Relaxed structures from a DFT study of HNMe2 adsorbed on amorphous Al2O3 with 7.2 OH per nm²

They can include metastable forms and reference structures, such as a clean host or a free molecule. Learned potentials proposed many of the starting structures, and made any amorphous part.

A slab (Al36C2H21NO61), relaxed in r2SCAN+rVV10 with the first 52 atoms held:
121
Lattice="10.3634 0 0 -0.0736 10.699 0 0 0 33" pbc="T T F"
H 0.559 4.656 5
H 9.607 0.713 5.199
H 5.632 10.403 5.731
O 0.467 5.129 5.829
O 9.748 10.666 5.761
H 9.216 6.821 6.071
O 5.081 10.394 6.52
H 5.85 3.325 6.611
H 1.074 0.032 6.696
O 8.667 6.339 6.703
O 9.895 2.857 6.856
O 7.309 9.059 6.923
O 7.394 1.112 7.008
O 5.21 2.731 7.013
O 2.407 3.369 7.13
Al 9.449 4.684 7.081
Al 1.776 5.05 7.104
O 2.843 6.349 7.106
Al 8.641 10.293 7.097
O 1.708 0.529 7.281
Al 1.059 2.227 7.485
Al 5.694 1.061 7.626
O 7.882 4.029 7.639
O 9.609 8.793 7.656
Al 5.698 9.097 7.78
Al 8.473 2.212 7.85
Al 8.071 7.673 7.858
O 3.776 9.044 8.201
Al 3.864 3.176 8.336
O 0.419 4.942 8.326
O 9.387 0.712 8.424
Al 3.141 7.388 8.432
O 4.031 1.361 8.509
O 6.329 7.542 8.528
Al 2.936 10.63 8.5
O 5.972 10.427 8.972
Al 6.879 4.149 9.114
O 0.801 2.328 9.245
O 5.134 4.168 9.174
Al 10.305 8.272 9.16
O 1.593 7.613 9.329
O 9.011 7.104 9.36
O 7.605 2.534 9.503
O 2.728 4.054 9.619
Al 0.226 0.58 9.739
O 4.096 6.629 9.674
Al 0.954 4.024 9.782
O 1.936 10.629 9.955
O 7.274 5.504 10.122
Al 5.875 6.843 10.183
O 9.971 9.604 10.252
Al 4.009 4.947 10.604
Al 5.9 10.124 10.643
Al 8.886 5.94 10.719
O 10.042 4.541 10.951
Al 8.034 1.823 11.085
Al 1.995 7.265 11.078
O 9.755 1.325 11.218
O 6.374 8.445 11.193
O 4.396 10.539 11.495
O 6.891 0.573 11.576
O 2.478 5.645 11.566
O 5.236 5.965 11.614
O 0.271 7.425 11.654
Al 2.561 10.394 11.684
O 4.528 3.549 11.754
Al 10.102 9.126 11.898
O 2.753 8.529 12.053
O 7.689 3.13 12.201
O 2.318 1.431 12.336
O 8.602 5.947 12.531
O 0.896 10.222 12.524
Al 0.417 1.201 12.715
Al 3.508 2.593 12.839
Al 6.037 3.351 12.754
Al 9.583 4.366 12.817
Al 7.067 8.466 12.871
Al 5.35 0.231 13.033
O 8.812 8.653 12.963
Al 2.258 5.344 13.307
Al 5.143 6.127 13.316
O 0.263 2.912 13.362
Al 9.956 7.01 13.424
O 5.104 1.915 13.51
O 0.538 5.484 13.525
H 1.193 3.261 13.66
O 2.63 3.734 13.806
O 6.478 7.143 13.846
O 6.61 9.967 13.767
O 9.449 0.883 13.947
O 6.017 4.691 13.908
O 3.498 6.554 13.872
Al 2.86 8.323 13.92
O 3.882 9.994 13.902
O 1.002 8.03 14.141
O 8.642 4.14 14.404
Al 7.583 5.63 14.402
Al 8.052 10.623 14.599
Al 9.163 2.493 14.848
O 8.947 6.821 14.946
H 3.878 10.089 14.87
H 0.809 8.386 15.016
O 7.588 1.531 15.304
H 8.692 7.692 15.318
H 6.698 1.856 15.446
O 3.045 8.595 15.682
O 8.466 9.428 15.802
O 10.022 2.455 16.343
H 5.675 4.015 16.345
H 5.152 6.56 16.272
H 2.866 7.87 16.28
N 7.031 5.613 16.384
H 6.518 7.666 16.428
H 0.394 3.048 16.484
H 8.97 9.737 16.557
H 7.34 3.581 16.819
H 7.932 5.804 16.816
C 6.114 6.712 16.761
C 6.551 4.324 16.916
H 5.96 6.73 17.844
H 6.28 4.417 17.971

A slab (Al36C2H21NO61), relaxed in r2SCAN+rVV10 with the first 52 atoms held:
121
Lattice="10.3634 0 0 -0.0736 10.699 0 0 0 33" pbc="T T F"
H 0.559 4.656 5
H 9.607 0.713 5.199
H 5.632 10.403 5.731
O 0.467 5.129 5.829
O 9.748 10.666 5.761
H 9.216 6.821 6.071
O 5.081 10.394 6.52
H 5.85 3.325 6.611
H 1.074 0.032 6.696
O 8.667 6.339 6.703
O 9.895 2.857 6.856
O 7.309 9.059 6.923
O 7.394 1.112 7.008
O 5.21 2.731 7.013
O 2.407 3.369 7.13
Al 9.449 4.684 7.081
Al 1.776 5.05 7.104
O 2.843 6.349 7.106
Al 8.641 10.293 7.097
O 1.708 0.529 7.281
Al 1.059 2.227 7.485
Al 5.694 1.061 7.626
O 7.882 4.029 7.639
O 9.609 8.793 7.656
Al 5.698 9.097 7.78
Al 8.473 2.212 7.85
Al 8.071 7.673 7.858
O 3.776 9.044 8.201
Al 3.864 3.176 8.336
O 0.419 4.942 8.326
O 9.387 0.712 8.424
Al 3.141 7.388 8.432
O 4.031 1.361 8.509
O 6.329 7.542 8.528
Al 2.936 10.63 8.5
O 5.972 10.427 8.972
Al 6.879 4.149 9.114
O 0.801 2.328 9.245
O 5.134 4.168 9.174
Al 10.305 8.272 9.16
O 1.593 7.613 9.329
O 9.011 7.104 9.36
O 7.605 2.534 9.503
O 2.728 4.054 9.619
Al 0.226 0.58 9.739
O 4.096 6.629 9.674
Al 0.954 4.024 9.782
O 1.936 10.629 9.955
O 7.274 5.504 10.122
Al 5.875 6.843 10.183
O 9.971 9.604 10.252
Al 4.009 4.947 10.604
Al 5.897 10.123 10.643
Al 8.885 5.94 10.72
O 10.042 4.541 10.952
Al 8.029 1.823 11.087
Al 1.994 7.265 11.078
O 9.752 1.326 11.213
O 6.375 8.447 11.197
O 4.395 10.536 11.5
O 6.889 0.569 11.58
O 2.478 5.646 11.565
O 5.237 5.969 11.613
O 0.271 7.425 11.655
Al 2.56 10.394 11.683
O 4.527 3.558 11.758
Al 10.101 9.126 11.898
O 2.751 8.529 12.053
O 7.683 3.129 12.203
O 2.312 1.432 12.326
O 8.603 5.945 12.534
O 0.893 10.223 12.527
Al 0.413 1.203 12.705
Al 3.504 2.591 12.83
Al 6.034 3.34 12.769
Al 9.584 4.364 12.817
Al 7.069 8.471 12.877
Al 5.357 0.232 13.037
O 8.815 8.65 12.966
Al 2.259 5.344 13.305
Al 5.149 6.124 13.313
O 0.266 2.91 13.365
Al 9.957 7.011 13.424
O 5.087 1.911 13.499
O 0.538 5.483 13.525
H 1.205 3.261 13.654
O 2.619 3.728 13.801
O 6.48 7.144 13.848
O 6.619 9.973 13.782
O 9.429 0.892 13.927
O 6.016 4.689 13.913
O 3.502 6.549 13.871
Al 2.865 8.319 13.918
O 3.891 9.981 13.907
O 1.007 8.026 14.143
O 8.646 4.136 14.404
Al 7.596 5.636 14.403
Al 8.061 10.622 14.617
Al 9.194 2.495 14.846
O 8.947 6.818 14.946
H 3.897 10.069 14.875
H 0.827 8.354 15.031
O 7.632 1.534 15.341
H 8.688 7.682 15.329
O 3.051 8.578 15.686
O 8.481 9.432 15.824
H 6.935 1.748 15.959
H 5.271 6.841 16.157
O 10.085 2.47 16.326
H 6.292 4.736 16.292
N 6.928 5.528 16.344
H 2.896 7.839 16.272
H 0.51 3.005 16.409
H 9.035 9.736 16.546
H 6.76 7.593 16.72
C 6.142 6.699 16.794
H 8.543 4.329 17.011
C 7.986 5.21 17.327
H 8.676 6.051 17.372
H 5.818 6.568 17.83
H 7.553 5.045 18.318

A slab (Al36C2H21NO61), relaxed in r2SCAN+rVV10 with the first 52 atoms held:
121
Lattice="10.3634 0 0 -0.0736 10.699 0 0 0 33" pbc="T T F"
H 0.559 4.656 5
H 9.607 0.713 5.199
H 5.632 10.403 5.731
O 0.467 5.129 5.829
O 9.748 10.666 5.761
H 9.216 6.821 6.071
O 5.081 10.394 6.52
H 5.85 3.325 6.611
H 1.074 0.032 6.696
O 8.667 6.339 6.703
O 9.895 2.857 6.856
O 7.309 9.059 6.923
O 7.394 1.112 7.008
O 5.21 2.731 7.013
O 2.407 3.369 7.13
Al 9.449 4.684 7.081
Al 1.776 5.05 7.104
O 2.843 6.349 7.106
Al 8.641 10.293 7.097
O 1.708 0.529 7.281
Al 1.059 2.227 7.485
Al 5.694 1.061 7.626
O 7.882 4.029 7.639
O 9.609 8.793 7.656
Al 5.698 9.097 7.78
Al 8.473 2.212 7.85
Al 8.071 7.673 7.858
O 3.776 9.044 8.201
Al 3.864 3.176 8.336
O 0.419 4.942 8.326
O 9.387 0.712 8.424
Al 3.141 7.388 8.432
O 4.031 1.361 8.509
O 6.329 7.542 8.528
Al 2.936 10.63 8.5
O 5.972 10.427 8.972
Al 6.879 4.149 9.114
O 0.801 2.328 9.245
O 5.134 4.168 9.174
Al 10.305 8.272 9.16
O 1.593 7.613 9.329
O 9.011 7.104 9.36
O 7.605 2.534 9.503
O 2.728 4.054 9.619
Al 0.226 0.58 9.739
O 4.096 6.629 9.674
Al 0.954 4.024 9.782
O 1.936 10.629 9.955
O 7.274 5.504 10.122
Al 5.875 6.843 10.183
O 9.971 9.604 10.252
Al 4.009 4.947 10.604
Al 5.899 10.122 10.643
Al 8.886 5.941 10.719
O 10.042 4.541 10.95
Al 8.032 1.822 11.085
Al 1.994 7.265 11.078
O 9.753 1.325 11.216
O 6.373 8.446 11.198
O 4.395 10.54 11.496
O 6.888 0.572 11.578
O 2.478 5.645 11.566
O 5.238 5.963 11.614
O 0.271 7.425 11.654
Al 2.56 10.394 11.684
O 4.526 3.549 11.754
Al 10.101 9.125 11.898
O 2.752 8.529 12.053
O 7.686 3.131 12.199
O 2.317 1.43 12.335
O 8.602 5.947 12.531
O 0.894 10.222 12.525
Al 0.414 1.201 12.712
Al 3.507 2.591 12.838
Al 6.035 3.351 12.753
Al 9.581 4.367 12.815
Al 7.068 8.47 12.879
Al 5.355 0.233 13.032
O 8.814 8.65 12.964
Al 2.257 5.344 13.306
Al 5.145 6.126 13.314
O 0.262 2.913 13.359
Al 9.953 7.011 13.425
O 5.102 1.915 13.509
O 0.537 5.485 13.525
H 1.196 3.262 13.654
O 2.625 3.732 13.805
O 6.477 7.144 13.849
O 6.617 9.976 13.777
O 9.443 0.887 13.943
O 6.012 4.688 13.912
O 3.499 6.552 13.87
Al 2.861 8.322 13.92
O 3.889 9.989 13.902
O 1.001 8.03 14.143
O 8.639 4.137 14.4
Al 7.591 5.638 14.412
Al 8.055 10.631 14.616
Al 9.179 2.496 14.846
O 8.942 6.819 14.945
H 3.889 10.081 14.87
H 0.801 8.4 15.01
O 7.613 1.541 15.341
H 8.689 7.683 15.332
H 6.727 1.858 15.519
O 3.052 8.59 15.682
O 8.483 9.434 15.812
H 5.255 6.821 16.162
O 10.073 2.47 16.322
H 6.298 4.727 16.307
N 6.927 5.526 16.35
H 2.851 7.871 16.28
H 0.513 2.984 16.399
H 8.978 9.745 16.573
H 6.738 7.591 16.72
C 6.128 6.69 16.798
H 8.553 4.342 17.018
C 7.99 5.219 17.333
H 8.669 6.068 17.378
H 5.808 6.558 17.835
H 7.557 5.049 18.322

A slab (Al36C2H21NO61), relaxed in r2SCAN+rVV10 with the first 52 atoms held:
121
Lattice="10.3634 0 0 -0.0736 10.699 0 0 0 33" pbc="T T F"
H 0.559 4.656 5
H 9.607 0.713 5.199
H 5.632 10.403 5.731
O 0.467 5.129 5.829
O 9.748 10.666 5.761
H 9.216 6.821 6.071
O 5.081 10.394 6.52
H 5.85 3.325 6.611
H 1.074 0.032 6.696
O 8.667 6.339 6.703
O 9.895 2.857 6.856
O 7.309 9.059 6.923
O 7.394 1.112 7.008
O 5.21 2.731 7.013
O 2.407 3.369 7.13
Al 9.449 4.684 7.081
Al 1.776 5.05 7.104
O 2.843 6.349 7.106
Al 8.641 10.293 7.097
O 1.708 0.529 7.281
Al 1.059 2.227 7.485
Al 5.694 1.061 7.626
O 7.882 4.029 7.639
O 9.609 8.793 7.656
Al 5.698 9.097 7.78
Al 8.473 2.212 7.85
Al 8.071 7.673 7.858
O 3.776 9.044 8.201
Al 3.864 3.176 8.336
O 0.419 4.942 8.326
O 9.387 0.712 8.424
Al 3.141 7.388 8.432
O 4.031 1.361 8.509
O 6.329 7.542 8.528
Al 2.936 10.63 8.5
O 5.972 10.427 8.972
Al 6.879 4.149 9.114
O 0.801 2.328 9.245
O 5.134 4.168 9.174
Al 10.305 8.272 9.16
O 1.593 7.613 9.329
O 9.011 7.104 9.36
O 7.605 2.534 9.503
O 2.728 4.054 9.619
Al 0.226 0.58 9.739
O 4.096 6.629 9.674
Al 0.954 4.024 9.782
O 1.936 10.629 9.955
O 7.274 5.504 10.122
Al 5.875 6.843 10.183
O 9.971 9.604 10.252
Al 4.009 4.947 10.604
Al 5.898 10.124 10.645
Al 8.886 5.937 10.721
O 10.041 4.537 10.953
Al 8.034 1.821 11.085
Al 1.993 7.264 11.078
O 9.757 1.33 11.208
O 6.377 8.448 11.199
O 4.397 10.533 11.507
O 6.894 0.568 11.579
O 2.476 5.645 11.565
O 5.233 5.975 11.611
O 0.269 7.421 11.655
Al 2.56 10.394 11.683
O 4.529 3.556 11.75
Al 10.1 9.123 11.899
O 2.747 8.53 12.056
O 7.694 3.127 12.204
O 2.314 1.43 12.325
O 8.598 5.935 12.539
O 0.89 10.223 12.53
Al 0.414 1.206 12.7
Al 3.51 2.589 12.826
Al 6.037 3.337 12.759
Al 9.577 4.349 12.821
Al 7.068 8.472 12.879
Al 5.36 0.229 13.047
O 8.816 8.643 12.969
Al 2.257 5.34 13.303
Al 5.146 6.13 13.309
O 0.272 2.905 13.374
Al 9.957 6.999 13.424
O 5.092 1.911 13.489
O 0.536 5.472 13.523
H 1.21 3.258 13.658
O 2.628 3.728 13.799
O 6.63 9.976 13.791
O 9.409 0.904 13.903
O 6.026 4.697 13.881
O 3.5 6.546 13.872
O 6.474 7.151 13.853
Al 2.865 8.315 13.921
O 3.899 9.972 13.917
O 1.006 8.016 14.142
O 8.641 4.12 14.418
Al 7.581 5.625 14.386
Al 8.08 10.611 14.622
Al 9.199 2.484 14.868
O 8.951 6.797 14.95
H 3.911 10.057 14.884
H 0.838 8.314 15.043
H 8.707 7.668 15.324
O 7.658 1.493 15.422
O 3.039 8.567 15.692
O 8.533 9.423 15.82
H 7.277 1.553 16.298
O 10.095 2.439 16.342
H 6.552 3.523 16.268
H 5.146 4.569 16.336
H 2.919 7.81 16.265
N 6.989 5.574 16.357
H 5.449 7.008 16.377
H 0.494 3.006 16.452
H 9.151 9.717 16.493
C 6.149 4.42 16.73
H 7.055 7.669 16.674
H 7.899 5.452 16.797
C 6.399 6.826 16.88
H 6.102 4.306 17.817
H 6.224 6.749 17.957

A slab (Al36C2H21NO61), relaxed in r2SCAN+rVV10 with the first 52 atoms held:
121
Lattice="10.3634 0 0 -0.0736 10.699 0 0 0 33" pbc="T T F"
H 0.559 4.656 5
H 9.607 0.713 5.199
H 5.632 10.403 5.731
O 0.467 5.129 5.829
O 9.748 10.666 5.761
H 9.216 6.821 6.071
O 5.081 10.394 6.52
H 5.85 3.325 6.611
H 1.074 0.032 6.696
O 8.667 6.339 6.703
O 9.895 2.857 6.856
O 7.309 9.059 6.923
O 7.394 1.112 7.008
O 5.21 2.731 7.013
O 2.407 3.369 7.13
Al 9.449 4.684 7.081
Al 1.776 5.05 7.104
O 2.843 6.349 7.106
Al 8.641 10.293 7.097
O 1.708 0.529 7.281
Al 1.059 2.227 7.485
Al 5.694 1.061 7.626
O 7.882 4.029 7.639
O 9.609 8.793 7.656
Al 5.698 9.097 7.78
Al 8.473 2.212 7.85
Al 8.071 7.673 7.858
O 3.776 9.044 8.201
Al 3.864 3.176 8.336
O 0.419 4.942 8.326
O 9.387 0.712 8.424
Al 3.141 7.388 8.432
O 4.031 1.361 8.509
O 6.329 7.542 8.528
Al 2.936 10.63 8.5
O 5.972 10.427 8.972
Al 6.879 4.149 9.114
O 0.801 2.328 9.245
O 5.134 4.168 9.174
Al 10.305 8.272 9.16
O 1.593 7.613 9.329
O 9.011 7.104 9.36
O 7.605 2.534 9.503
O 2.728 4.054 9.619
Al 0.226 0.58 9.739
O 4.096 6.629 9.674
Al 0.954 4.024 9.782
O 1.936 10.629 9.955
O 7.274 5.504 10.122
Al 5.875 6.843 10.183
O 9.971 9.604 10.252
Al 4.009 4.947 10.604
Al 8.88 5.938 10.689
Al 5.96 10.144 10.665
Al 8.069 1.775 11.049
O 10.061 4.572 10.964
Al 1.963 7.267 11.084
O 9.812 1.388 11.187
O 6.328 8.405 11.174
O 7.284 0.304 11.446
O 4.468 10.598 11.526
O 2.445 5.638 11.569
O 5.237 5.936 11.613
O 0.243 7.482 11.732
O 4.495 3.554 11.777
Al 2.591 10.362 11.794
Al 10.024 9.185 11.902
O 2.759 8.485 12.041
O 7.579 2.997 12.208
O 2.267 1.471 12.286
O 8.627 5.961 12.506
O 0.863 10.22 12.54
Al 0.43 1.22 12.655
Al 3.451 2.604 12.815
Al 5.979 3.294 12.779
Al 9.721 4.421 12.809
Al 6.987 8.537 12.83
O 8.742 8.755 13.027
Al 4.979 0.133 13.255
O 0.281 2.931 13.32
Al 2.281 5.367 13.317
Al 5.125 6.128 13.309
Al 9.987 7.083 13.486
O 5.002 1.895 13.557
O 0.563 5.545 13.576
H 1.219 3.262 13.664
O 6.41 9.994 13.745
O 2.597 3.736 13.829
O 6.485 7.143 13.781
O 3.374 10.156 13.781
O 9.45 0.882 13.904
O 6.052 4.697 13.907
O 3.504 6.551 13.874
Al 2.861 8.407 13.944
Al 7.638 5.65 14.055
O 8.658 4.16 14.316
O 1.01 8.068 14.268
Al 7.984 10.613 14.437
Al 9.113 2.488 14.72
O 8.848 6.772 14.936
H 2.271 0.228 14.995
O 7.559 1.543 15.216
H 0.963 8.053 15.231
H 6.665 1.888 15.273
H 8.529 7.63 15.29
H 1.268 1.472 15.71
O 3.243 8.445 15.7
O 8.382 9.458 15.702
N 1.938 0.685 15.877
H 3.619 1.946 15.896
O 10.215 2.477 16.097
H 3.468 7.588 16.063
H 0.225 10.102 16.181
H 0.067 3.351 16.427
C 3.153 1.204 16.543
H 7.966 9.599 16.554
H 3.825 0.364 16.709
C 1.117 10.416 16.721
H 1.777 9.574 16.924
H 2.867 1.662 17.488
H 0.89 0.234 17.63

A slab (Al36C2H21NO61), relaxed in r2SCAN+rVV10 with the first 52 atoms held:
121
Lattice="10.3634 0 0 -0.0736 10.699 0 0 0 33" pbc="T T F"
H 0.559 4.656 5
H 9.607 0.713 5.199
H 5.632 10.403 5.731
O 0.467 5.129 5.829
O 9.748 10.666 5.761
H 9.216 6.821 6.071
O 5.081 10.394 6.52
H 5.85 3.325 6.611
H 1.074 0.032 6.696
O 8.667 6.339 6.703
O 9.895 2.857 6.856
O 7.309 9.059 6.923
O 7.394 1.112 7.008
O 5.21 2.731 7.013
O 2.407 3.369 7.13
Al 9.449 4.684 7.081
Al 1.776 5.05 7.104
O 2.843 6.349 7.106
Al 8.641 10.293 7.097
O 1.708 0.529 7.281
Al 1.059 2.227 7.485
Al 5.694 1.061 7.626
O 7.882 4.029 7.639
O 9.609 8.793 7.656
Al 5.698 9.097 7.78
Al 8.473 2.212 7.85
Al 8.071 7.673 7.858
O 3.776 9.044 8.201
Al 3.864 3.176 8.336
O 0.419 4.942 8.326
O 9.387 0.712 8.424
Al 3.141 7.388 8.432
O 4.031 1.361 8.509
O 6.329 7.542 8.528
Al 2.936 10.63 8.5
O 5.972 10.427 8.972
Al 6.879 4.149 9.114
O 0.801 2.328 9.245
O 5.134 4.168 9.174
Al 10.305 8.272 9.16
O 1.593 7.613 9.329
O 9.011 7.104 9.36
O 7.605 2.534 9.503
O 2.728 4.054 9.619
Al 0.226 0.58 9.739
O 4.096 6.629 9.674
Al 0.954 4.024 9.782
O 1.936 10.629 9.955
O 7.274 5.504 10.122
Al 5.875 6.843 10.183
O 9.971 9.604 10.252
Al 4.009 4.947 10.604
Al 5.899 10.124 10.643
Al 8.887 5.94 10.718
O 10.038 4.538 10.948
Al 8.036 1.822 11.084
Al 1.994 7.263 11.077
O 9.755 1.323 11.218
O 6.372 8.447 11.201
O 4.395 10.541 11.497
O 6.887 0.577 11.576
O 2.477 5.643 11.563
O 5.237 5.966 11.615
O 0.271 7.421 11.65
Al 2.559 10.394 11.684
O 4.53 3.548 11.753
Al 10.1 9.122 11.898
O 2.751 8.53 12.05
O 7.699 3.133 12.201
O 2.319 1.428 12.341
O 8.596 5.943 12.531
O 0.892 10.22 12.526
Al 0.411 1.198 12.717
Al 6.043 3.352 12.748
Al 3.511 2.591 12.84
Al 9.567 4.357 12.813
Al 7.066 8.471 12.882
Al 5.354 0.232 13.033
O 8.813 8.64 12.96
Al 2.254 5.34 13.302
Al 5.145 6.126 13.316
O 0.258 2.91 13.361
Al 9.955 7.002 13.417
O 5.11 1.917 13.511
O 0.533 5.475 13.517
H 1.186 3.26 13.655
O 2.632 3.732 13.807
O 6.619 9.981 13.776
O 9.438 0.886 13.947
O 6.027 4.69 13.9
O 3.495 6.55 13.863
O 6.468 7.152 13.863
Al 2.861 8.319 13.916
O 3.892 9.985 13.904
O 1.003 8.022 14.136
O 8.637 4.139 14.411
Al 7.58 5.635 14.409
Al 8.048 10.637 14.626
Al 9.178 2.498 14.86
O 8.955 6.813 14.944
H 3.894 10.074 14.872
H 0.808 8.376 15.011
H 8.71 7.69 15.308
O 7.606 1.546 15.358
H 6.713 1.882 15.449
O 3.051 8.582 15.679
O 8.471 9.425 15.811
H 4.965 6.402 16.127
O 10.09 2.444 16.322
H 5.161 4.651 16.325
H 2.853 7.863 16.277
H 0.547 2.929 16.395
N 6.955 5.749 16.371
H 7.219 6.705 16.598
H 8.989 9.727 16.56
C 5.512 5.625 16.661
H 7.48 3.825 17.045
H 8.808 4.979 17.019
C 7.751 4.861 17.245
H 5.325 5.733 17.733
H 7.559 5.078 18.299
